Tetragonal RbMg2AsSe from first principles

This crystal was built from RbCd2AsSe (I-4m2; itself a randomly generated crystal) by replacing Cd by Mg.

We optimised the atoms and lattice with plane-wave PBEsol in GPAW, keeping the symmetry. For comparison we relaxed it with the machine-learned potential MACE-MPA-0 and LDA (VASP).

Computing times, on virtual CPUs of a shared server
Method | k-points | One run
PBEsol (GPAW) | 8×8×8 | 4.1 min on 2 CPUs
LDA (VASP) | 8×8×8 | not given
MACE-MPA-0 | n/a | under 1 s on 1 CPU
One run is the wall time to compute the 5-atom cell from scratch, at fixed geometry with those k-points, plus any analysis of its bands, orbitals and charges, which differs between methods.

In PBEsol, the valence edge lies off the points of symmetry and was only roughly located, which at times puts the hole mass 10% or more off.

Property | PBEsol | MACE-MPA-0 | LDA
Band gap (eV) | 0.55 | n/a | 0.56
Formation energy (eV/atom) | −0.702 | −0.775 | −0.738
Volume per atom (Å³) | 31.77 | 32.58 | 30.72
Bulk modulus (GPa) | n/a | 31 | n/a
Harmonic-mean electron mass (m_e) | 0.134 | n/a | n/a
Harmonic-mean hole mass (m_e) | 0.96 | n/a | n/a

In PBEsol the gap is indirect; the valence edge is mainly As p and Se p; the conduction edge is mainly As s and Mg s.

At 0 K, MACE-MPA-0 finds no imaginary vibration in a supercell of 40 atoms.

The crystal is tetragonal (I-4m2). Its primitive cell in POSCAR format:
RbMg2AsSe
1.0
0 -4.6654 0
-4.6654 0 0
2.3327 -2.3327 -7.2988
As Se Rb Mg
1 1 1 2
Direct
0.5 0.5 0
0.25 0.25 0.5
0.75 0.75 0.5
0.42 0.08 0.16
0.08 0.42 0.84

Rb has 4 Se at 3.30 Å; Mg has 2 As at 2.61 and 1 Se at 2.48 Å.